Relaxed surfaces of Ir14Si14Er6CaSr (P4mm)

Miller indices refer to the conventional cell with roughly a = 4.1 Å, c = 36.6 Å. A slab's termination, or an adsorbate's site, needn't be the most stable one. Unless it was free, the lattice is the bulk crystal's, which may come from another functional.

A (001) slab (1 Ca, 6 Er, 14 Ir, 14 Si and 1 Sr atoms), relaxed in r2SCAN with the first 26 atoms held:
36
Lattice="4.0646 0 0 0 4.0646 0 0 0 49.7491" pbc="T T F"
Er 0 0 12.317
Si 2.032 2.032 13.584
Ir 2.032 0 14.813
Ir 0 2.032 14.813
Si 0 0 16.08
Sr 2.032 2.032 17.463
Si 0 0 18.846
Ir 2.032 0 20.115
Ir 0 2.032 20.115
Si 2.032 2.032 21.344
Er 0 0 22.58
Si 2.032 2.032 23.742
Ir 2.032 0 25.009
Ir 0 2.032 25.009
Si 0 0 26.276
Er 2.032 2.032 27.445
Si 0 0 28.674
Ir 2.032 0 29.906
Ir 0 2.032 29.906
Si 2.032 2.032 31.176
Ca 0 0 32.419
Si 2.032 2.032 33.666
Ir 2.032 0 34.934
Ir 0 2.032 34.934
Si 0 0 36.165
Er 2.032 2.032 37.423
Er 2.032 2.032 7.77
Si 0 0 8.517
Ir 2.032 0 9.89
Ir 0 2.032 9.89
Si 2.032 2.032 11.209
Si 0 0 38.54
Ir 2.032 0 39.858
Ir 0 2.032 39.858
Si 2.032 2.032 41.229
Er 0 0 41.977

A (113) slab (4 Ca, 24 Er, 56 Ir, 56 Si and 4 Sr atoms), relaxed in r2SCAN with the first 59 atoms held:
144
Lattice="5.7482 0 0 2.8741 37.6763 0 0 0 27.6748" pbc="T T F"
Ir 1.437 8.686 11.615
Ir 4.311 8.686 11.615
Si 5.748 15.137 11.655
Er 2.874 15.941 11.844
Sr 2.874 28.369 11.813
Si 5.748 29.715 12.13
Ir 4.311 36.043 12.141
Ir 7.185 36.043 12.141
Si 2.874 4.699 12.154
Ca 5.748 5.909 12.438
Er 5.748 18.207 12.377
Si 2.874 19.009 12.566
Ir 4.311 25.46 12.606
Ir 7.185 25.46 12.606
Si 2.874 7.123 12.724
Ir 1.437 13.458 12.737
Ir 4.311 13.458 12.737
Si 2.874 32.146 12.701
Er 5.748 33.35 12.984
Si 5.748 21.605 13.176
Ir 1.437 3.134 13.262
Ir 4.311 3.134 13.262
Si 5.748 9.556 13.296
Si 2.874 34.48 13.25
Er 2.874 22.702 13.434
Er 2.874 10.78 13.583
Si 5.748 23.935 13.723
Si 5.748 11.886 13.844
Ir 4.311 30.621 13.819
Ir 7.185 30.621 13.819
Si 5.748 36.948 13.83
Er 5.748 0.409 14.098
Ir 4.311 20.032 14.282
Ir 7.185 20.032 14.282
Si 2.874 26.364 14.295
Si 2.874 1.606 14.379
Ir 1.437 8.028 14.413
Ir 4.311 8.028 14.413
Si 2.874 14.48 14.453
Er 5.748 15.284 14.642
Sr 5.748 27.711 14.611
Si 2.874 29.057 14.928
Ir 4.311 35.385 14.939
Ir 7.185 35.385 14.939
Si 5.748 4.041 14.952
Ca 2.874 5.251 15.236
Er 2.874 17.549 15.175
Si 5.748 18.351 15.363
Ir 4.311 24.802 15.404
Ir 7.185 24.802 15.404
Si 5.748 6.466 15.522
Ir 1.437 12.8 15.535
Ir 4.311 12.8 15.535
Si 5.748 31.488 15.499
Er 2.874 32.692 15.782
Si 2.874 20.947 15.974
Si 5.748 33.823 16.048
Ir 1.437 2.476 16.06
Ir 4.311 2.476 16.06
Si 5.749 10.931 7.739
Er 2.875 12.02 8.175
Si 5.749 13.201 8.287
Sr 5.748 29.101 8.731
Ir 4.386 21.281 8.842
Ir 7.11 21.281 8.841
Si 2.874 27.676 8.789
Ir 1.423 9.505 8.882
Ir 4.326 9.505 8.882
Si 2.875 15.965 9.009
Er 5.749 16.566 9.063
Si 5.749 5.312 9.395
Si 2.874 30.29 9.381
Ir 4.312 36.65 9.446
Ir 7.184 36.651 9.447
Ca 2.875 6.651 9.457
Er 2.874 19.007 9.478
Si 5.748 7.839 9.848
Si 5.749 19.606 9.799
Ir 1.445 14.179 9.89
Ir 4.303 14.179 9.89
Ir 4.343 26.249 9.862
Ir 7.154 26.249 9.862
Si 5.747 32.819 9.972
Er 2.875 34.14 10.218
Si 2.874 22.268 10.315
Si 5.749 35.114 10.413
Ir 1.461 3.909 10.512
Ir 4.288 3.91 10.512
Si 2.874 10.218 10.54
Er 5.749 23.396 10.533
Er 5.748 11.448 10.762
Si 2.874 24.67 10.831
Ir 4.307 31.272 10.966
Ir 7.189 31.272 10.966
Si 2.875 37.621 10.979
Er 2.875 1.039 11.097
Si 2.874 12.589 11.052
Si 5.748 2.34 11.495
Ir 4.306 20.693 11.538
Ir 7.19 20.692 11.538
Si 5.748 27.059 11.506
Si 2.874 8.832 16.183
Er 5.749 22.034 16.253
Er 5.749 10.12 16.478
Si 2.874 23.286 16.489
Ir 4.305 29.938 16.586
Ir 7.191 29.938 16.585
Si 2.874 36.25 16.625
Si 2.874 11.227 16.737
Er 5.748 37.449 16.898
Si 5.748 0.956 17.143
Ir 4.301 19.324 17.121
Ir 7.196 19.323 17.121
Ir 1.412 7.257 17.161
Ir 4.336 7.257 17.161
Si 5.748 25.623 17.175
Si 5.748 13.898 17.256
Er 2.874 14.496 17.565
Si 2.874 3.348 17.82
Si 5.748 28.433 17.814
Ir 4.318 34.713 17.783
Ir 7.178 34.712 17.783
Er 5.748 16.951 17.97
Si 2.874 17.533 18.005
Sr 2.874 26.926 17.974
Ir 4.337 23.96 18.149
Ir 7.16 23.961 18.149
Ca 5.748 4.531 18.224
Ir 1.364 12.218 18.213
Ir 4.385 12.218 18.213
Si 2.874 5.857 18.275
Si 2.874 30.896 18.262
Er 5.748 31.875 18.558
Si 5.749 20.265 18.74
Ir 1.451 1.689 18.797
Ir 4.297 1.689 18.797
Er 2.874 21.463 18.849
Si 2.875 33.159 18.796
Si 5.749 22.531 19.295
Ir 4.346 29.497 19.334
Ir 7.15 29.497 19.333
Si 5.748 35.695 19.376
Er 2.873 36.859 19.504
Si 2.874 0.277 19.943

A (102) slab (3 Ca, 18 Er, 42 Ir, 42 Si and 3 Sr atoms), relaxed in r2SCAN with the first 40 atoms held:
108
Lattice="4.0646 0 0 0 37.5665 0 0 0 27.1932" pbc="T T F"
Ir 0 36.258 11.505
Si 0 27.101 11.557
Ir 2.032 8.821 11.668
Er 2.032 18.48 11.727
Si 0 10.023 11.935
Er 2.032 1.07 12.032
Ir 0 20.64 12.206
Si 0 29.802 12.155
Ir 2.032 31.041 12.43
Si 0 12.361 12.453
Si 2.032 21.888 12.483
Ir 0 3.473 12.564
Ir 2.032 13.607 12.729
Si 2.032 4.712 12.839
Si 2.032 24.224 13.001
Er 0 33.447 12.963
Er 0 15.768 13.208
Ir 0 25.424 13.267
Si 2.032 7.144 13.378
Ir 2.032 35.818 13.489
Ir 0 8.381 13.652
Sr 2.032 28.012 13.84
Si 0 37.056 13.763
Si 0 18.845 13.89
Er 2.032 10.812 14.191
Ir 2.032 20.2 14.19
Si 0 1.831 14.282
Ir 0 30.601 14.414
Ir 2.032 3.033 14.549
Ir 0 13.167 14.713
Er 0 22.548 14.711
Si 2.032 31.8 14.68
Si 2.032 14.522 15.013
Ca 0 5.487 15.092
Si 2.032 34.141 15.199
Ir 2.032 24.985 15.251
Si 0 26.221 15.525
Ir 0 35.378 15.473
Ir 2.032 7.941 15.637
Er 2.032 17.6 15.696
Er 2.032 19.965 7.599
Si 0 11.083 7.847
Ir 2.032 10.011 7.917
Si 0 31.586 7.89
Er 2.032 2.366 8.214
Si 0 13.554 8.299
Si 2.032 22.772 8.321
Ir 0 21.592 8.409
Si 2.032 5.476 8.595
Ir 2.032 32.292 8.556
Ir 0 4.366 8.728
Ir 2.032 14.51 8.907
Si 2.032 25.237 8.867
Er 0 34.45 8.916
Er 0 16.462 9.031
Si 2.032 8.111 9.311
Ir 0 26.192 9.395
Si 0 0.282 9.456
Sr 2.032 28.958 9.475
Ir 2.032 36.795 9.616
Ir 0 9.306 9.688
Si 0 19.716 9.935
Er 2.032 11.756 10.148
Ir 2.032 21.067 10.247
Si 0 2.649 10.34
Ir 0 31.565 10.458
Ir 2.032 3.836 10.609
Er 0 23.485 10.69
Ir 0 14.099 10.792
Si 2.032 32.723 10.8
Ca 0 6.38 11.013
Si 2.032 15.427 11.098
Ir 2.032 25.887 11.291
Si 2.032 35.078 11.251
Si 0 9.114 15.894
Er 2.032 0.187 16.093
Ir 0 19.797 16.111
Si 0 28.846 16.12
Si 0 11.45 16.382
Si 2.032 20.96 16.434
Ir 2.032 30.078 16.357
Ir 0 2.632 16.512
Ir 2.032 12.701 16.642
Si 2.032 3.851 16.814
Si 2.032 23.302 16.862
Er 0 32.49 17.047
Ir 0 24.457 17.226
Er 0 14.663 17.313
Ir 2.032 34.925 17.421
Si 2.032 6.341 17.548
Ir 0 7.41 17.536
Si 0 36.125 17.795
Si 0 18.098 18.03
Ir 2.032 19.229 18.021
Er 2.032 9.838 18.093
Sr 2.032 27.009 18.212
Ir 0 29.762 18.264
Si 0 0.984 18.391
Ir 2.032 2.093 18.376
Ir 0 12.118 18.607
Er 0 21.5 18.77
Si 2.032 30.748 18.751
Ca 0 4.412 18.99
Ir 2.032 23.656 19.11
Si 2.032 33.179 19.248
Ir 0 34.273 19.234
Si 2.032 12.585 19.383
Si 0 24.367 19.779

A (100) slab (3 Ca, 18 Er, 42 Ir, 42 Si and 3 Sr atoms), relaxed in r2SCAN with the first 36 atoms held:
108
Lattice="4.0646 0 0 0 36.6764 0 0 0 25.5614" pbc="T T F"
Ir 2.032 0.011 11.765
Si 0 1.278 11.765
Si 0 3.677 11.765
Ir 2.032 4.908 11.765
Ca 0 7.421 11.765
Ir 2.032 9.936 11.765
Si 0 11.168 11.765
Si 0 13.562 11.765
Ir 2.032 14.838 11.765
Er 0 17.052 11.765
Si 0 20.203 11.765
Ir 2.032 21.592 11.765
Er 0 23.996 11.765
Ir 2.032 26.492 11.765
Si 0 27.758 11.765
Si 0 30.525 11.765
Ir 2.032 31.794 11.765
Er 0 34.259 11.765
Ir 0 0.011 13.797
Er 2.032 2.448 13.797
Ir 0 4.908 13.797
Si 2.032 6.178 13.797
Si 2.032 8.669 13.797
Ir 0 9.936 13.797
Er 2.032 12.425 13.797
Ir 0 14.838 13.797
Si 2.032 16.226 13.797
Er 2.032 19.379 13.797
Ir 0 21.592 13.797
Si 2.032 22.87 13.797
Si 2.032 25.263 13.797
Ir 0 26.492 13.797
Sr 2.032 29.142 13.797
Ir 0 31.794 13.797
Si 2.032 33.022 13.797
Si 2.032 35.42 13.797
Si 0 26.921 7.21
Si 0 31.326 7.219
Si 0 1.13 7.495
Si 0 3.712 7.536
Si 0 11.112 7.53
Si 0 13.7 7.485
Er 0 16.679 7.506
Si 0 20.49 7.47
Ca 0 7.449 7.612
Er 0 23.891 7.582
Er 0 34.336 7.596
Ir 2.032 26.081 7.714
Ir 2.032 32.178 7.72
Ir 2.032 0.069 7.819
Ir 2.032 4.802 7.815
Ir 2.032 10.041 7.819
Ir 2.032 14.81 7.838
Ir 2.032 21.551 7.79
Sr 2.032 29.131 9.205
Er 2.032 2.435 9.611
Er 2.032 19.438 9.617
Ir 0 4.913 9.737
Si 2.032 6.172 9.724
Si 2.032 8.671 9.729
Ir 0 9.926 9.741
Er 2.032 12.411 9.653
Ir 0 26.403 9.725
Ir 0 31.885 9.726
Ir 0 14.856 9.758
Si 2.032 16.232 9.76
Ir 0 21.624 9.796
Si 2.032 22.838 9.751
Si 2.032 25.208 9.821
Si 2.032 33.077 9.821
Si 2.032 35.456 9.759
Ir 0 36.672 9.762
Si 0 3.637 15.749
Ir 2.032 0.029 15.801
Si 0 1.252 15.807
Ir 2.032 4.835 15.822
Ir 2.032 10.003 15.825
Si 0 11.206 15.752
Si 0 13.577 15.808
Ir 2.032 14.797 15.764
Si 0 20.195 15.804
Ir 2.032 21.574 15.803
Ir 2.032 26.511 15.827
Si 0 27.773 15.845
Si 0 30.51 15.85
Ir 2.032 31.777 15.829
Er 0 24.017 15.908
Er 0 16.976 15.961
Er 0 34.269 15.953
Ca 0 7.433 16.236
Ir 0 21.625 17.722
Ir 0 26.396 17.749
Ir 0 36.646 17.747
Ir 0 4.646 17.813
Ir 0 10.225 17.822
Ir 0 14.837 17.777
Ir 0 31.893 17.75
Er 2.032 2.47 17.906
Er 2.032 12.449 17.929
Si 2.032 25.325 18.033
Si 2.032 32.989 18.015
Si 2.032 35.564 18.047
Si 2.032 15.898 18.098
Er 2.032 19.757 18.054
Si 2.032 22.737 18.074
Sr 2.032 29.115 18.112
Si 2.032 5.518 18.304
Si 2.032 9.359 18.308

A (102) slab (3 Ca, 18 Er, 42 Ir, 42 Si and 3 Sr atoms), relaxed in r2SCAN with the first 40 atoms held:
108
Lattice="4.0646 0 0 0 37.5665 0 0 0 27.1933" pbc="T T F"
Er 0 15.768 11.498
Ir 0 25.424 11.557
Si 2.032 7.144 11.668
Ir 2.032 35.818 11.779
Ir 0 8.381 11.942
Sr 2.032 28.012 12.13
Si 0 37.056 12.053
Si 0 18.845 12.18
Er 2.032 10.812 12.481
Ir 2.032 20.2 12.481
Si 0 1.831 12.572
Ir 0 30.601 12.704
Ir 2.032 3.033 12.839
Ir 0 13.167 13.003
Er 0 22.548 13.001
Si 2.032 31.8 12.97
Si 2.032 14.522 13.304
Ca 0 5.487 13.382
Ir 2.032 24.985 13.541
Si 2.032 34.141 13.489
Si 0 26.221 13.815
Ir 0 35.378 13.763
Ir 2.032 7.941 13.927
Er 2.032 17.6 13.986
Si 0 9.144 14.193
Er 2.032 0.191 14.29
Si 0 28.922 14.414
Ir 0 19.761 14.465
Si 0 11.481 14.711
Si 2.032 21.008 14.741
Ir 2.032 30.161 14.688
Ir 0 2.593 14.823
Ir 2.032 12.728 14.987
Si 2.032 3.833 15.098
Er 0 32.567 15.222
Si 2.032 23.345 15.259
Er 0 14.888 15.466
Ir 0 24.545 15.525
Si 2.032 6.265 15.637
Ir 2.032 34.939 15.747
Si 2.032 9.016 7.384
Si 0 20.798 7.81
Si 0 0.454 7.997
Ir 2.032 36.928 8.015
Ir 0 9.614 8.079
Sr 2.032 29.128 8.092
Si 0 2.883 8.486
Er 2.032 11.845 8.459
Ir 2.032 21.253 8.587
Si 2.032 32.67 8.845
Ir 0 31.571 8.859
Ir 2.032 3.862 8.98
Er 0 23.558 9.086
Ca 0 6.487 9.175
Ir 0 14.12 9.169
Si 2.032 15.248 9.154
Si 2.032 35.08 9.454
Ir 2.032 25.921 9.639
Si 0 26.969 9.573
Ir 0 36.277 9.829
Er 2.032 18.705 9.876
Ir 2.032 8.894 9.966
Er 2.032 1.143 10.205
Si 0 10.058 10.321
Si 0 29.828 10.423
Ir 0 20.664 10.545
Ir 2.032 31.025 10.728
Si 0 12.4 10.763
Si 2.032 21.917 10.815
Ir 0 3.533 10.891
Si 2.032 4.746 11.132
Ir 2.032 13.569 11.086
Er 0 33.458 11.159
Si 2.032 24.252 11.307
Ir 0 7.481 15.897
Si 0 36.141 15.993
Si 0 17.933 16.082
Ir 2.032 19.258 16.407
Sr 2.032 27.136 16.404
Si 0 0.924 16.465
Er 2.032 9.875 16.506
Ir 0 29.86 16.665
Ir 2.032 2.087 16.794
Ir 0 12.297 16.947
Si 2.032 31.035 16.897
Er 0 21.564 17.039
Si 2.032 13.647 17.26
Ir 2.032 23.938 17.528
Ca 0 4.529 17.595
Ir 0 34.456 17.644
Ir 2.032 7.173 17.797
Si 2.032 33.41 17.772
Si 0 25.065 17.904
Er 2.032 16.859 18.141
Si 0 8.126 18.322
Ir 0 18.798 18.287
Er 2.032 36.777 18.308
Ir 2.032 29.455 18.621
Ir 0 1.452 18.701
Ir 2.032 11.772 18.786
Si 0 10.592 18.871
Si 2.032 19.714 18.937
Si 0 28.455 18.881
Er 0 31.441 19.05
Ir 0 23.207 19.313
Si 2.032 2.028 19.403
Si 2.032 22.15 19.406
Er 0 13.393 19.603

A (101) slab (3 Ca, 18 Er, 42 Ir, 42 Si and 3 Sr atoms), relaxed in r2SCAN with the first 39 atoms held:
108
Lattice="4.0646 0 0 0 36.9009 0 0 0 27.2856" pbc="T T F"
Si 2.032 15.903 11.506
Er 0 34.05 11.472
Ir 2.032 36.464 11.74
Si 0 0.823 11.879
Er 2.032 19.037 11.853
Si 0 3.207 12.144
Ir 0 21.236 12.097
Si 2.032 22.507 12.238
Ir 2.032 4.431 12.279
Si 2.032 24.885 12.501
Ca 0 6.929 12.556
Ir 0 26.107 12.637
Ir 2.032 9.428 12.833
Sr 2.032 28.741 12.929
Si 0 10.652 12.969
Si 0 13.031 13.232
Ir 0 31.377 13.221
Ir 2.032 14.3 13.373
Si 2.032 32.598 13.356
Er 0 16.5 13.617
Si 2.032 34.981 13.62
Ir 0 36.24 13.76
Er 2.032 1.761 14.028
Si 0 19.632 13.964
Ir 2.032 21.012 14.117
Ir 0 4.207 14.299
Si 2.032 5.469 14.439
Er 0 23.402 14.382
Si 2.032 7.945 14.713
Ir 2.032 25.883 14.657
Si 0 27.142 14.796
Ir 0 9.204 14.853
Er 2.032 11.678 15.127
Si 0 29.892 15.101
Ir 2.032 31.153 15.241
Ir 0 14.076 15.393
Si 2.032 15.455 15.546
Er 0 33.603 15.512
Ir 2.032 36.017 15.78
Er 2.032 20.083 7.583
Si 0 1.334 7.756
Ir 2.032 0.252 7.893
Si 0 3.811 7.981
Si 2.032 22.95 8.009
Ir 0 21.789 8.217
Si 2.032 25.479 8.282
Ir 2.032 4.854 8.363
Ca 0 7.436 8.43
Sr 2.032 29.192 8.624
Si 0 11.089 8.744
Ir 0 26.483 8.704
Ir 2.032 9.991 8.921
Si 0 13.667 8.974
Si 2.032 33 9.218
Ir 0 31.882 9.321
Er 0 16.663 9.351
Ir 2.032 14.702 9.453
Si 2.032 35.46 9.523
Ir 0 36.698 9.76
Er 2.032 2.265 9.869
Si 0 20.08 9.932
Ir 2.032 21.457 10.103
Ir 0 4.721 10.296
Er 0 23.912 10.282
Si 2.032 5.956 10.421
Ir 2.032 26.366 10.631
Si 2.032 8.422 10.669
Ir 0 9.663 10.817
Si 0 27.62 10.753
Er 2.032 12.141 11.006
Si 0 30.294 11.047
Ir 2.032 31.549 11.215
Ir 0 14.544 11.378
Si 0 0.344 15.902
Er 2.032 18.633 15.991
Si 0 2.724 16.114
Ir 0 20.829 16.075
Ir 2.032 3.908 16.302
Si 2.032 22.023 16.263
Si 2.032 24.387 16.441
Ir 0 25.562 16.673
Ca 0 6.411 16.935
Ir 2.032 9.009 16.863
Si 0 10.211 16.956
Si 0 12.564 17.228
Ir 0 31.05 17.254
Si 2.032 32.251 17.336
Ir 2.032 13.833 17.372
Sr 2.032 28.189 17.445
Ir 0 35.757 17.726
Er 0 15.855 17.806
Si 2.032 34.723 17.919
Er 2.032 1.328 18.131
Ir 2.032 20.513 18.058
Si 0 19.396 18.224
Ir 0 3.536 18.267
Er 0 22.837 18.523
Ir 2.032 25.018 18.634
Si 2.032 4.385 18.829
Ir 0 8.877 18.842
Si 2.032 7.934 19.208
Er 2.032 11.052 19.243
Si 0 25.805 19.225
Ir 2.032 30.929 19.255
Ir 0 13.482 19.364
Er 0 32.956 19.429
Si 0 30.023 19.687
Si 2.032 13.997 20.086

A (101) slab (3 Ca, 18 Er, 42 Ir, 42 Si and 3 Sr atoms), relaxed in r2SCAN with the first 40 atoms held:
108
Lattice="4.0646 0 0 0 36.9009 0 0 0 27.3232" pbc="T T F"
Ca 0 6.929 11.463
Ir 0 26.107 11.544
Ir 2.032 9.428 11.74
Sr 2.032 28.741 11.835
Si 0 10.652 11.876
Si 0 13.031 12.139
Ir 0 31.377 12.128
Ir 2.032 14.3 12.28
Si 2.032 32.598 12.263
Er 0 16.5 12.524
Si 2.032 34.981 12.527
Ir 0 36.24 12.667
Er 2.032 1.761 12.935
Si 0 19.632 12.871
Ir 2.032 21.012 13.024
Ir 0 4.207 13.206
Si 2.032 5.469 13.346
Er 0 23.402 13.289
Si 2.032 7.945 13.62
Ir 2.032 25.883 13.563
Si 0 27.142 13.703
Ir 0 9.204 13.76
Er 2.032 11.678 14.034
Si 0 29.892 14.008
Ir 2.032 31.153 14.147
Ir 0 14.076 14.3
Er 0 33.603 14.419
Si 2.032 15.455 14.453
Ir 2.032 36.017 14.686
Si 0 0.375 14.826
Er 2.032 18.589 14.8
Ir 0 20.789 15.044
Si 0 2.759 15.09
Ir 2.032 3.983 15.226
Si 2.032 22.059 15.184
Si 2.032 24.437 15.448
Ca 0 6.481 15.503
Ir 0 25.659 15.583
Ir 2.032 8.98 15.78
Sr 2.032 28.293 15.875
Si 0 11.216 7.716
Sr 2.032 29.381 7.766
Ir 2.032 10.157 7.9
Si 0 13.733 7.9
Si 2.032 33.148 8.015
Ir 0 32.046 8.172
Er 0 16.678 8.275
Si 2.032 35.74 8.26
Ir 2.032 14.784 8.384
Si 0 20.478 8.63
Ir 0 36.742 8.74
Er 2.032 2.166 8.953
Si 2.032 5.825 9.146
Ir 2.032 21.498 9.065
Ir 0 4.674 9.265
Er 0 23.89 9.259
Si 0 27.222 9.258
Si 2.032 8.42 9.505
Ir 2.032 26.223 9.542
Ir 0 9.673 9.732
Er 2.032 12.158 9.91
Si 0 30.49 9.92
Ir 2.032 31.699 10.089
Er 0 34.15 10.24
Ir 0 14.581 10.3
Si 2.032 15.947 10.458
Er 2.032 19.157 10.631
Ir 2.032 36.51 10.687
Si 0 0.831 10.832
Si 0 3.209 11.066
Ir 0 21.286 11.075
Ir 2.032 4.4 11.204
Si 2.032 22.515 11.164
Si 2.032 24.89 11.441
Si 0 10.174 15.928
Si 0 12.563 16.148
Ir 0 31.016 16.146
Ir 2.032 13.792 16.241
Si 2.032 32.2 16.239
Si 2.032 34.557 16.553
Er 0 15.923 16.675
Ir 0 35.777 16.681
Si 0 19.137 16.855
Ir 2.032 20.503 17.029
Er 2.032 1.27 17.1
Ir 0 3.76 17.231
Si 2.032 5.01 17.393
Er 0 22.899 17.408
Ir 2.032 25.334 17.619
Ir 0 8.666 17.743
Si 2.032 7.582 17.833
Si 0 26.526 17.852
Er 2.032 11.31 18.009
Ir 2.032 30.874 18.125
Ir 0 13.572 18.252
Si 0 29.872 18.411
Er 0 33.042 18.459
Ir 2.032 35.604 18.625
Si 2.032 14.568 18.713
Ir 0 20.27 18.941
Er 2.032 18.385 19.041
Si 0 36.655 19.035
Ir 2.032 3.419 19.134
Si 0 2.313 19.3
Ca 0 5.815 19.487
Si 2.032 21.298 19.46
Ir 0 24.834 19.469
Si 2.032 23.785 19.653

A (103) slab (3 Ca, 18 Er, 42 Ir, 42 Si and 3 Sr atoms), relaxed in r2SCAN with the first 44 atoms held:
108
Lattice="4.0646 0 0 0 38.6503 0 0 0 27.979" pbc="T T F"
Ir 2.032 25.139 11.779
Si 2.032 6.303 11.942
Si 2.032 31.977 11.911
Ir 2.032 12.798 11.96
Ir 0 19.848 12.162
Si 0 26.341 12.179
Si 0 0.924 12.295
Ir 0 7.505 12.342
Si 2.032 21.06 12.565
Ir 2.032 2.093 12.684
Er 0 14.898 12.658
Si 2.032 34.253 12.668
Er 2.032 9.867 13.127
Si 0 28.966 13.052
Ir 0 35.455 13.067
Si 2.032 23.331 13.32
Ca 0 4.478 13.477
Ir 2.032 30.17 13.452
Si 0 17.889 13.652
Ir 0 24.498 13.708
Er 2.032 37.767 13.836
Ir 0 12.157 13.888
Ir 2.032 19.207 14.09
Er 0 32.509 14.23
Ir 2.032 6.864 14.27
Si 2.032 13.474 14.326
Sr 2.032 27.013 14.544
Ir 0 1.452 14.612
Si 0 8.033 14.659
Er 0 21.488 14.849
Si 2.032 2.657 15.013
Ir 2.032 34.814 14.996
Er 2.032 16.466 15.321
Si 0 10.304 15.414
Ir 0 29.529 15.381
Si 0 36.017 15.396
Ir 2.032 23.856 15.636
Si 2.032 5.02 15.799
Ir 2.032 11.516 15.817
Si 2.032 30.695 15.768
Ir 0 18.565 16.019
Si 0 25.058 16.036
Ir 0 6.223 16.199
Si 0 38.292 16.152
Si 0 13.312 7.528
Si 2.032 8.414 7.874
Si 0 2.903 8.137
Ir 2.032 14.123 8.228
Ir 0 8.998 8.582
Er 0 16.031 8.577
Si 2.032 36.325 8.554
Ir 2.032 3.216 8.917
Si 0 31.086 8.959
Er 2.032 11.207 9.115
Ca 0 5.867 9.344
Ir 0 36.853 9.302
Si 2.032 24.697 9.375
Si 0 19.544 9.652
Ir 2.032 31.742 9.653
Er 2.032 0.447 9.793
Ir 0 25.596 9.935
Ir 0 13.478 10.079
Er 0 33.916 10.094
Sr 2.032 28.333 10.237
Ir 2.032 20.494 10.278
Ir 2.032 8.194 10.424
Si 2.032 14.787 10.508
Ir 0 2.771 10.782
Er 0 22.684 10.796
Si 0 9.333 10.861
Si 2.032 3.932 11.166
Ir 2.032 36.126 11.166
Er 2.032 17.872 11.348
Ir 0 30.854 11.507
Si 0 11.604 11.567
Si 0 37.292 11.57
Si 2.032 19.755 16.41
Si 2.032 32.98 16.498
Ir 2.032 0.777 16.553
Er 0 13.491 16.624
Si 0 27.68 16.908
Ir 0 34.148 16.896
Si 2.032 22.026 17.108
Er 2.032 8.665 17.181
Ir 2.032 28.842 17.287
Si 0 16.569 17.465
Ir 0 23.157 17.558
Ca 0 3.151 17.654
Ir 0 10.868 17.7
Ir 2.032 17.876 17.901
Ir 2.032 5.741 18.044
Er 2.032 36.379 17.95
Si 2.032 11.82 18.325
Er 0 31.201 18.253
Ir 0 38.591 18.408
Si 0 6.631 18.608
Sr 2.032 25.621 18.794
Ir 2.032 33.446 18.766
Er 0 20.13 18.885
Si 2.032 0.541 19.111
Ir 0 28.441 19.151
Er 2.032 15.306 19.392
Ir 2.032 22.284 19.39
Si 0 33.961 19.515
Ir 0 17.213 19.75
Si 2.032 28.78 19.918
Si 0 22.936 20.088
Si 2.032 18.019 20.452
